Relaxed crystal structures

Pb2MnTeO6 (Fm-3m), relaxed in r2SCAN+U:
{"group": "Fm-3m", "cell": {"a": 8.099}, "sites": [["Pb", "8c", 0.25, 0.25, 0.25], ["Mn", "4a", 0, 0, 0], ["Te", "4b", 0.5, 0.5, 0.5], ["O", "24e", 0.262, 0, 0]]}

La2MnPoO6 (Fm-3m), relaxed in PBE+U:
{"group": "Fm-3m", "cell": {"a": 8.438}, "sites": [["La", "8c", 0.25, 0.25, 0.25], ["Mn", "4a", 0, 0, 0], ["Po", "4b", 0.5, 0.5, 0.5], ["O", "24e", 0.2426, 0, 0]]}

Sr2MnPtO6 (Fm-3m), relaxed in r2SCAN+U:
{"group": "Fm-3m", "cell": {"a": 7.809}, "sites": [["Sr", "8c", 0.25, 0.25, 0.25], ["Mn", "4a", 0, 0, 0], ["Pt", "4b", 0.5, 0.5, 0.5], ["O", "24e", 0.2452, 0, 0]]}

Ac2MnPtO6 (Fm-3m), relaxed in r2SCAN+U:
{"group": "Fm-3m", "cell": {"a": 8.088}, "sites": [["Ac", "8c", 0.25, 0.25, 0.25], ["Mn", "4a", 0, 0, 0], ["Pt", "4b", 0.5, 0.5, 0.5], ["O", "24e", 0.2519, 0, 0]]}

Ac2MnReO6 (Fm-3m), relaxed in r2SCAN+U:
{"group": "Fm-3m", "cell": {"a": 8.141}, "sites": [["Ac", "8c", 0.25, 0.25, 0.25], ["Mn", "4a", 0, 0, 0], ["Re", "4b", 0.5, 0.5, 0.5], ["O", "24e", 0.2552, 0, 0]]}

Ac2MnTcO6 (Fm-3m), relaxed in r2SCAN+U:
{"group": "Fm-3m", "cell": {"a": 8.118}, "sites": [["Ac", "8c", 0.25, 0.25, 0.25], ["Mn", "4a", 0, 0, 0], ["Tc", "4b", 0.5, 0.5, 0.5], ["O", "24e", 0.2555, 0, 0]]}

PbAc2MnO6 (Fm-3m), relaxed in r2SCAN+U:
{"group": "Fm-3m", "cell": {"a": 8.341}, "sites": [["Ac", "8c", 0.25, 0.25, 0.25], ["Mn", "4a", 0, 0, 0], ["Pb", "4b", 0.5, 0.5, 0.5], ["O", "24e", 0.2423, 0, 0]]}

Ac2MnPoO6 (Fm-3m), relaxed in PBE+U:
{"group": "Fm-3m", "cell": {"a": 8.553}, "sites": [["Ac", "8c", 0.25, 0.25, 0.25], ["Mn", "4a", 0, 0, 0], ["Po", "4b", 0.5, 0.5, 0.5], ["O", "24e", 0.2435, 0, 0]]}

K2MnPoO6 (Fm-3m), relaxed in PBE+U:
{"group": "Fm-3m", "cell": {"a": 8.157}, "sites": [["K", "8c", 0.25, 0.25, 0.25], ["Mn", "4a", 0, 0, 0], ["Po", "4b", 0.5, 0.5, 0.5], ["O", "24e", 0.2417, 0, 0]]}

Sr2MnTeO6 (Fm-3m), relaxed in r2SCAN+U:
{"group": "Fm-3m", "cell": {"a": 8.051}, "sites": [["Sr", "8c", 0.25, 0.25, 0.25], ["Mn", "4a", 0, 0, 0], ["Te", "4b", 0.5, 0.5, 0.5], ["O", "24e", 0.2613, 0, 0]]}
